Relaxed surfaces of V4O7 (P-1)

Miller indices refer to the conventional cell with roughly a = 5.5 Å, b = 6.8 Å, c = 7.0 Å, alpha = 64.0°, beta = 70.7°, gamma = 75.5°. A slab's termination, or an adsorbate's site, needn't be the most stable one. Unless it was free, the lattice is the bulk crystal's, which may come from another functional.

A (120) slab with O2H added as an adsorbate (HO44V24, net moment 35 μB), relaxed in r2SCAN+U with the first 21 atoms held:
69
Lattice="6.9662 0 0 0.4381 11.5991 0 0 0 22.7624" pbc="T T F"
O 5.907 0.656 6.191
O 5.622 5.186 6.347
O 0.505 9.554 6.292
O 1.163 6.804 6.641
O 2.387 4.18 6.799
O 7.056 2.982 6.899
O 1.436 0.464 7.014
V 0.493 4.938 6.985
O 3.656 1.639 7.119
V 7.13 10.962 7.139
V 4.124 4.939 7.211
V 5.484 2.034 7.266
V 1.862 2.318 7.362
V 1.14 8.198 7.537
V 3.554 11.307 7.545
O 2.82 9.298 7.57
V 4.551 8.372 7.72
O 5.268 10.299 7.724
O 3.833 6.596 7.928
O 4.84 3.717 8.336
O 6.351 7.913 8.382
O 5.995 1.15 8.763
O 0.536 5.152 8.842
O 0.701 10.109 8.881
O 1.798 2.477 9.079
O 1.695 7.627 9.414
O 3.179 11.387 9.362
O 4.182 8.654 9.64
V 5.972 9.586 9.636
V 2.413 9.596 9.67
V 3.525 6.744 9.916
O 3.067 4.894 10.029
V 7.016 6.666 9.99
V 4.828 4.05 10.235
O 5.372 6.021 10.186
V 1.355 4.093 10.264
V 2.392 1.219 10.506
V 5.937 1.225 10.537
O 4.157 2.145 10.554
O 6.577 3.154 10.774
O 5.629 11.061 10.772
O 6.597 8.349 11.061
O 0.653 0.744 11.26
O 0.856 5.691 11.443
O 2.265 9.834 11.551
O 2.009 2.889 11.792
O 3.506 7.134 11.821
O 4.499 4.222 12.234
O 3.104 0.516 12.442
V 3.788 2.439 12.468
O 5.53 1.507 12.582
V 0.271 2.563 12.644
V 5.249 11.123 12.608
V 6.474 8.507 12.78
V 4.235 5.897 12.901
V 2.851 8.786 12.908
O 4.695 9.219 12.986
V 1.701 11.346 13.006
O 1.261 7.827 13.248
O 6.913 10.347 13.151
O 5.894 6.682 13.31
V 0.842 5.918 13.379
O 0.233 3.983 13.47
O 0.893 1.201 13.814
O 2.773 5.626 13.832
O 2.454 10.141 14.056
O 0.595 5.936 15.205
H 2.338 5.433 15.531
O 1.539 5.492 16.109
